Relaxed surfaces of MgW2O6 (Pmn21)

Miller indices refer to the conventional cell with roughly a = 7.6 Å, b = 5.6 Å, c = 5.2 Å. A slab's termination, or an adsorbate's site, needn't be the most stable one. Unless it was free, the lattice is the bulk crystal's, which may come from another functional.

A (210) slab with H added as an adsorbate (1 H, 6 Mg, 36 O and 12 W atoms, net moment 1 μB), relaxed in r2SCAN+U with the first 18 atoms held:
55
Lattice="5.0935 0 0 0 13.2219 0 0 0 23.3903" pbc="T T F"
O 4.682 4.148 5.252
O 0.478 9.736 5.871
O 1.959 1.262 6.638
O 3.238 11.935 6.637
W 4.752 4.871 6.777
O 1.18 6.19 6.828
O 3.851 6.682 6.876
Mg 0.189 8.017 6.867
W 4.683 10.841 6.965
O 3.089 4.57 7.748
W 2.315 0.038 7.823
O 0.722 12.076 7.858
O 4.132 9.432 8.046
Mg 2.264 2.82 8.054
O 0.41 3.543 8.096
W 2.428 6.383 8.235
O 3.825 1.276 8.372
O 1.238 7.995 8.631
O 1.263 1.057 9.193
O 3.155 12.022 9.449
O 3.794 7.274 9.479
W 4.854 2.324 9.597
W 4.945 8.769 9.807
Mg 5.073 12.589 9.755
O 3.11 3.214 9.936
O 1.855 5.728 9.92
O 0.682 10.404 10.106
O 3.208 9.423 10.801
O 0.541 3.368 10.906
O 4.39 0.925 11.008
Mg 2.56 7.325 11.137
W 2.423 11.13 11.053
W 2.324 4.316 11.3
O 1.234 12.561 11.429
O 0.588 7.809 11.47
O 3.859 5.619 11.726
O 3.787 11.84 12.287
O 1.286 5.407 12.644
W 4.944 0.253 12.671
O 2.938 3.084 12.828
Mg 4.799 3.846 12.821
W 4.965 6.69 12.904
O 1.606 10.379 12.862
O 3.315 7.803 13.109
O 0.515 2.074 13.161
W 2.163 9.01 13.99
Mg 2.699 11.851 14.032
O 1.264 13.179 14.038
O 3.689 0.458 14.073
W 2.175 1.781 14.129
O 4.462 5.34 14.298
O 0.74 7.877 14.297
H 3.623 5.361 14.769
O 3.005 10.156 15.079
O 2.118 2.542 15.644

A (210) slab with H added as an adsorbate (1 H, 6 Mg, 36 O and 12 W atoms, net moment 1 μB), relaxed in r2SCAN+U with the first 18 atoms held:
55
Lattice="5.0935 0 0 0 13.2219 0 0 0 23.3903" pbc="T T F"
O 4.682 4.148 5.252
O 0.478 9.736 5.871
O 1.959 1.262 6.638
O 3.238 11.935 6.637
W 4.752 4.871 6.777
O 1.18 6.19 6.828
O 3.851 6.682 6.876
Mg 0.189 8.017 6.867
W 4.683 10.841 6.965
O 3.089 4.57 7.748
W 2.315 0.038 7.823
O 0.722 12.076 7.858
O 4.132 9.432 8.046
Mg 2.264 2.82 8.054
O 0.41 3.543 8.096
W 2.428 6.383 8.235
O 3.825 1.276 8.372
O 1.238 7.995 8.631
O 1.289 1.102 9.191
O 3.152 12.02 9.412
O 3.763 7.256 9.466
W 4.863 2.27 9.597
Mg 5.062 12.509 9.803
O 1.83 5.709 9.927
W 4.953 8.741 9.851
O 3.111 3.255 10.015
O 0.641 10.403 10.103
O 3.197 9.404 10.793
O 0.556 3.377 10.895
O 4.39 0.916 10.959
W 2.436 11.13 11.034
Mg 2.504 7.375 11.106
W 2.297 4.352 11.272
O 1.305 12.569 11.402
O 0.556 7.783 11.464
O 3.814 5.52 11.717
O 3.804 11.815 12.27
O 1.261 5.321 12.554
W 5.011 0.233 12.663
O 2.946 3.061 12.817
Mg 4.816 3.82 12.755
O 1.571 10.427 12.85
W 4.854 6.589 13.081
O 3.263 7.772 13.06
O 0.578 2.15 13.246
W 2.135 9.031 13.921
Mg 2.759 11.875 14.001
O 1.332 0.018 14.079
O 3.686 0.535 14.096
W 2.231 1.814 14.113
O 4.457 5.36 14.272
O 0.699 7.909 14.255
O 3.028 10.138 15.014
O 2.361 2.746 15.707
H 2.858 3.576 15.759

A (210) slab with H added as an adsorbate (1 H, 6 Mg, 36 O and 12 W atoms, net moment 1 μB), relaxed in r2SCAN+U with the first 18 atoms held:
55
Lattice="5.0935 0 0 0 13.2219 0 0 0 23.3903" pbc="T T F"
O 4.682 4.148 5.252
O 0.478 9.736 5.871
O 1.959 1.262 6.638
O 3.238 11.935 6.637
W 4.752 4.871 6.777
O 1.18 6.19 6.828
O 3.851 6.682 6.876
Mg 0.189 8.017 6.867
W 4.683 10.841 6.965
O 3.089 4.57 7.748
W 2.315 0.038 7.823
O 0.722 12.076 7.858
O 4.132 9.432 8.046
Mg 2.264 2.82 8.054
O 0.41 3.543 8.096
W 2.428 6.383 8.235
O 3.825 1.276 8.372
O 1.238 7.995 8.631
O 1.279 1.088 9.19
O 3.774 7.276 9.479
O 3.125 12.04 9.451
W 4.871 2.286 9.595
Mg 5.053 12.524 9.782
O 1.843 5.711 9.901
W 4.961 8.729 9.851
O 3.107 3.248 9.96
O 0.655 10.408 10.102
O 3.199 9.428 10.806
O 0.582 3.361 10.898
O 4.414 0.928 11.004
W 2.41 11.106 11.049
Mg 2.504 7.326 11.118
W 2.356 4.327 11.282
O 1.211 12.556 11.424
O 0.575 7.801 11.465
O 3.826 5.555 11.666
O 3.777 11.856 12.271
O 1.274 5.335 12.519
W 4.992 0.218 12.686
O 3.008 3.163 12.754
Mg 4.898 3.77 12.783
O 1.587 10.391 12.861
O 3.265 7.74 13.046
W 4.858 6.552 13.058
O 0.616 2.013 13.175
W 2.124 8.966 13.924
W 2.342 1.685 14.014
Mg 2.77 11.771 14.05
O 1.363 13.131 14.005
O 3.801 0.318 14.19
O 4.467 5.307 14.233
O 0.689 7.86 14.263
O 3.034 10.045 15.03
H 3.18 3.765 15.147
O 2.736 2.927 15.367

A (210) slab with H added as an adsorbate (1 H, 6 Mg, 36 O and 12 W atoms, net moment 1 μB), relaxed in r2SCAN+U with the first 18 atoms held:
55
Lattice="5.0935 0 0 0 13.2219 0 0 0 23.3903" pbc="T T F"
O 4.682 4.148 5.252
O 0.478 9.736 5.871
O 1.959 1.262 6.638
O 3.238 11.935 6.637
W 4.752 4.871 6.777
O 1.18 6.19 6.828
O 3.851 6.682 6.876
Mg 0.189 8.017 6.867
W 4.683 10.841 6.965
O 3.089 4.57 7.748
W 2.315 0.038 7.823
O 0.722 12.076 7.858
O 4.132 9.432 8.046
Mg 2.264 2.82 8.054
O 0.41 3.543 8.096
W 2.428 6.383 8.235
O 3.825 1.276 8.372
O 1.238 7.995 8.631
O 1.276 1.101 9.185
O 3.134 12.042 9.433
O 3.773 7.27 9.482
W 4.866 2.296 9.58
Mg 5.067 12.507 9.782
O 1.842 5.702 9.906
W 4.951 8.744 9.853
O 3.09 3.243 9.983
O 0.659 10.414 10.124
O 3.206 9.434 10.784
O 0.543 3.368 10.895
O 4.406 0.925 10.988
Mg 2.461 7.348 11.076
W 2.429 11.119 11.064
W 2.303 4.316 11.291
O 1.277 12.598 11.422
O 0.554 7.819 11.48
O 3.838 5.463 11.687
O 3.857 11.855 12.236
O 1.269 5.346 12.509
W 4.966 0.243 12.652
O 2.932 3.077 12.789
Mg 4.79 3.79 12.805
O 1.744 10.471 12.902
O 3.189 7.681 12.965
O 0.521 2.071 13.149
W 4.812 6.542 13.058
W 2.025 8.861 13.899
O 3.679 0.463 14.038
Mg 2.686 11.886 13.961
W 2.174 1.783 14.124
O 1.247 13.197 14.051
O 4.494 5.312 14.248
O 0.529 7.884 14.336
O 2.844 10.295 15.116
O 2.122 2.508 15.652
H 3.292 10.013 15.915

A (210) slab with H added as an adsorbate (1 H, 6 Mg, 36 O and 12 W atoms, net moment 1 μB), relaxed in r2SCAN+U with the first 18 atoms held:
55
Lattice="5.0935 0 0 0 13.2219 0 0 0 23.3903" pbc="T T F"
O 4.682 4.148 5.252
O 0.478 9.736 5.871
O 1.959 1.262 6.638
O 3.238 11.935 6.637
W 4.752 4.871 6.777
O 1.18 6.19 6.828
O 3.851 6.682 6.876
Mg 0.189 8.017 6.867
W 4.683 10.841 6.965
O 3.089 4.57 7.748
W 2.315 0.038 7.823
O 0.722 12.076 7.858
O 4.132 9.432 8.046
Mg 2.264 2.82 8.054
O 0.41 3.543 8.096
W 2.428 6.383 8.235
O 3.825 1.276 8.372
O 1.238 7.995 8.631
O 1.285 1.091 9.193
O 3.77 7.263 9.473
O 3.125 12.028 9.452
W 4.864 2.284 9.595
W 4.962 8.729 9.85
Mg 5.059 12.511 9.8
O 1.847 5.695 9.918
O 3.107 3.254 9.997
O 0.63 10.409 10.11
O 3.175 9.396 10.796
O 4.368 0.927 10.936
O 0.562 3.353 10.92
W 2.438 11.095 11.047
Mg 2.512 7.328 11.118
W 2.324 4.33 11.294
O 0.577 7.793 11.459
O 1.252 12.548 11.477
O 3.824 5.526 11.708
O 3.796 11.803 12.254
O 1.278 5.328 12.534
W 4.995 0.251 12.622
O 2.981 3.076 12.826
Mg 4.843 3.788 12.827
O 1.588 10.418 12.882
W 4.863 6.576 13.075
O 3.271 7.761 13.053
O 0.586 2.044 13.229
W 2.142 8.995 13.944
Mg 2.725 11.803 14.001
O 3.628 0.375 14.073
W 2.268 1.806 14.175
O 4.511 5.349 14.259
O 0.694 7.905 14.266
O 1.203 13.091 14.462
O 3.037 10.104 15.036
H 0.574 13.106 15.196
O 2.329 2.613 15.658

A (210) slab with H added as an adsorbate (1 H, 6 Mg, 36 O and 12 W atoms, net moment 1 μB), relaxed in r2SCAN+U with the first 18 atoms held:
55
Lattice="5.0935 0 0 0 13.2219 0 0 0 23.3903" pbc="T T F"
O 4.682 4.148 5.252
O 0.478 9.736 5.871
O 1.959 1.262 6.638
O 3.238 11.935 6.637
W 4.752 4.871 6.777
O 1.18 6.19 6.828
O 3.851 6.682 6.876
Mg 0.189 8.017 6.867
W 4.683 10.841 6.965
O 3.089 4.57 7.748
W 2.315 0.038 7.823
O 0.722 12.076 7.858
O 4.132 9.432 8.046
Mg 2.264 2.82 8.054
O 0.41 3.543 8.096
W 2.428 6.383 8.235
O 3.825 1.276 8.372
O 1.238 7.995 8.631
O 1.277 1.087 9.196
O 3.132 12.016 9.415
O 3.776 7.265 9.47
W 4.865 2.282 9.594
W 4.96 8.74 9.848
Mg 5.062 12.48 9.789
O 1.851 5.693 9.914
O 3.108 3.249 9.999
O 0.632 10.426 10.118
O 3.18 9.404 10.776
O 4.321 0.878 10.923
O 0.562 3.329 10.934
W 2.45 11.111 11.037
Mg 2.513 7.336 11.109
W 2.328 4.327 11.301
O 0.581 7.8 11.451
O 1.317 12.616 11.462
O 3.825 5.53 11.707
O 3.835 11.8 12.206
O 1.278 5.333 12.527
W 5.013 0.29 12.583
O 2.983 3.092 12.826
Mg 4.846 3.797 12.856
O 1.616 10.439 12.866
O 3.278 7.774 13.039
W 4.87 6.59 13.065
O 0.586 2.075 13.294
W 2.158 9.013 13.93
O 3.691 0.441 14.041
Mg 2.82 11.818 13.973
W 2.279 1.818 14.184
O 4.515 5.374 14.261
O 0.708 7.923 14.25
O 1.277 13.077 14.431
O 3.076 10.113 15.015
H 0.661 13.039 15.172
O 2.364 2.6 15.681

A (210) slab with H added as an adsorbate (1 H, 6 Mg, 36 O and 12 W atoms, net moment 1 μB), relaxed in r2SCAN+U with the first 18 atoms held:
55
Lattice="5.0935 0 0 0 13.2219 0 0 0 23.3903" pbc="T T F"
O 4.682 4.148 5.252
O 0.478 9.736 5.871
O 1.959 1.262 6.638
O 3.238 11.935 6.637
W 4.752 4.871 6.777
O 1.18 6.19 6.828
O 3.851 6.682 6.876
Mg 0.189 8.017 6.867
W 4.683 10.841 6.965
O 3.089 4.57 7.748
W 2.315 0.038 7.823
O 0.722 12.076 7.858
O 4.132 9.432 8.046
Mg 2.264 2.82 8.054
O 0.41 3.543 8.096
W 2.428 6.383 8.235
O 3.825 1.276 8.372
O 1.238 7.995 8.631
O 1.276 1.092 9.189
O 3.129 12.046 9.44
O 3.779 7.265 9.469
W 4.868 2.301 9.594
W 4.952 8.756 9.827
Mg 5.055 12.547 9.763
O 1.863 5.714 9.937
O 3.114 3.257 9.986
O 0.648 10.417 10.098
O 3.183 9.434 10.74
O 0.578 3.353 10.899
O 4.398 0.918 10.984
W 2.419 11.111 11.044
Mg 2.508 7.388 11.092
W 2.337 4.319 11.317
O 0.554 7.827 11.442
O 1.221 12.564 11.418
O 3.85 5.483 11.739
O 3.787 11.834 12.262
O 1.285 5.235 12.604
W 4.981 0.228 12.656
O 2.983 3.023 12.779
Mg 4.829 3.786 12.846
O 1.625 10.373 12.836
W 4.93 6.634 12.969
O 3.233 7.82 12.966
O 0.556 2.027 13.145
W 2.142 8.978 13.974
Mg 2.735 11.804 14.026
O 1.313 13.143 14.023
O 3.734 0.406 14.069
W 2.222 1.731 14.107
O 4.469 5.209 14.316
O 0.725 7.83 14.292
H 3.623 5.204 14.776
O 2.994 10.121 15.069
O 2.172 2.508 15.613

A (210) slab with H added as an adsorbate (1 H, 6 Mg, 36 O and 12 W atoms, net moment 1 μB), relaxed in r2SCAN+U with the first 18 atoms held:
55
Lattice="5.0935 0 0 0 13.2219 0 0 0 23.3903" pbc="T T F"
O 4.682 4.148 5.252
O 0.478 9.736 5.871
O 1.959 1.262 6.638
O 3.238 11.935 6.637
W 4.752 4.871 6.777
O 1.18 6.19 6.828
O 3.851 6.682 6.876
Mg 0.189 8.017 6.867
W 4.683 10.841 6.965
O 3.089 4.57 7.748
W 2.315 0.038 7.823
O 0.722 12.076 7.858
O 4.132 9.432 8.046
Mg 2.264 2.82 8.054
O 0.41 3.543 8.096
W 2.428 6.383 8.235
O 3.825 1.276 8.372
O 1.238 7.995 8.631
O 1.268 1.114 9.173
O 3.146 12.06 9.39
O 3.807 7.264 9.505
W 4.854 2.301 9.584
Mg 5.052 12.557 9.748
O 1.846 5.693 9.898
W 4.953 8.757 9.867
O 3.071 3.238 9.985
O 0.663 10.425 10.077
O 3.211 9.458 10.772
O 0.524 3.353 10.913
O 4.38 0.934 10.995
Mg 2.479 7.274 11.048
W 2.405 11.151 11.006
W 2.286 4.287 11.317
O 1.272 12.645 11.336
O 0.66 7.939 11.579
O 3.84 5.398 11.707
O 3.842 11.834 12.183
O 1.244 5.345 12.506
W 4.962 0.201 12.636
O 2.908 3.037 12.794
Mg 4.771 3.723 12.822
O 1.562 10.573 12.778
O 3.179 7.607 12.898
W 4.756 6.477 13.128
O 0.518 2.017 13.168
W 1.802 8.828 13.479
Mg 2.712 11.752 13.945
O 3.693 0.367 14.046
O 1.271 13.115 13.999
W 2.187 1.694 14.116
O 4.49 5.224 14.297
O 0.376 7.926 14.278
O 2.996 9.954 14.742
H 3.68 9.474 15.217
O 2.144 2.393 15.653

A (210) slab with H added as an adsorbate (1 H, 6 Mg, 36 O and 12 W atoms, net moment 1 μB), relaxed in r2SCAN+U with the first 18 atoms held:
55
Lattice="5.0935 0 0 0 13.2219 0 0 0 23.3903" pbc="T T F"
O 4.682 4.148 5.252
O 0.478 9.736 5.871
O 1.959 1.262 6.638
O 3.238 11.935 6.637
W 4.752 4.871 6.777
O 1.18 6.19 6.828
O 3.851 6.682 6.876
Mg 0.189 8.017 6.867
W 4.683 10.841 6.965
O 3.089 4.57 7.748
W 2.315 0.038 7.823
O 0.722 12.076 7.858
O 4.132 9.432 8.046
Mg 2.264 2.82 8.054
O 0.41 3.543 8.096
W 2.428 6.383 8.235
O 3.825 1.276 8.372
O 1.238 7.995 8.631
O 1.274 1.094 9.189
O 3.141 12.054 9.428
O 3.776 7.262 9.468
W 4.862 2.298 9.594
W 4.945 8.763 9.823
Mg 5.068 12.539 9.765
O 1.848 5.718 9.936
O 3.105 3.258 9.99
O 0.655 10.418 10.093
O 3.196 9.444 10.704
O 0.561 3.355 10.901
O 4.399 0.911 10.989
W 2.431 11.116 11.041
Mg 2.479 7.405 11.076
W 2.313 4.321 11.316
O 1.237 12.562 11.42
O 0.533 7.838 11.454
O 3.822 5.491 11.741
O 3.804 11.823 12.27
O 1.253 5.24 12.595
W 4.966 0.22 12.661
O 2.959 3.025 12.775
O 1.711 10.327 12.801
Mg 4.81 3.787 12.86
O 3.206 7.861 12.933
W 4.891 6.642 12.957
O 0.536 2.029 13.151
W 2.103 8.95 14.017
Mg 2.706 11.789 14.038
O 1.289 13.138 14.021
O 3.712 0.401 14.069
W 2.205 1.731 14.104
O 4.44 5.211 14.313
O 0.73 7.766 14.346
H 3.605 5.221 14.79
O 2.802 10.129 15.176
O 2.171 2.507 15.609

A (210) slab (6 Mg, 36 O and 12 W atoms), relaxed in r2SCAN+U with the first 18 atoms held:
54
Lattice="5.0935 0 0 0 13.2219 0 0 0 23.3903" pbc="T T F"
O 4.682 4.148 5.252
O 0.478 9.736 5.871
O 1.959 1.262 6.638
O 3.238 11.935 6.637
W 4.752 4.871 6.777
O 1.18 6.19 6.828
O 3.851 6.682 6.876
Mg 0.189 8.017 6.867
W 4.683 10.841 6.965
O 3.089 4.57 7.748
W 2.315 0.038 7.823
O 0.722 12.076 7.858
O 4.132 9.432 8.046
Mg 2.264 2.82 8.054
O 0.41 3.543 8.096
W 2.428 6.383 8.235
O 3.825 1.276 8.372
O 1.238 7.995 8.631
O 1.279 1.101 9.187
O 3.128 12.041 9.441
O 3.771 7.27 9.48
W 4.868 2.296 9.591
Mg 5.055 12.52 9.772
O 1.85 5.697 9.907
W 4.961 8.731 9.85
O 3.101 3.249 9.988
O 0.651 10.411 10.098
O 3.197 9.43 10.793
O 0.554 3.368 10.903
O 4.398 0.92 10.984
W 2.413 11.108 11.043
Mg 2.507 7.314 11.119
W 2.32 4.32 11.299
O 1.224 12.569 11.411
O 0.58 7.799 11.451
O 3.821 5.521 11.702
O 3.784 11.845 12.265
O 1.275 5.341 12.517
W 4.971 0.233 12.657
O 2.954 3.076 12.795
Mg 4.809 3.795 12.835
O 1.584 10.406 12.846
O 3.265 7.763 13.035
O 0.538 2.048 13.145
W 4.86 6.579 13.069
W 2.134 8.998 13.928
Mg 2.733 11.824 14.027
O 1.3 13.158 14.014
O 3.722 0.43 14.065
W 2.201 1.749 14.115
O 4.504 5.354 14.252
O 0.689 7.902 14.254
O 3.022 10.105 15.021
O 2.131 2.472 15.639
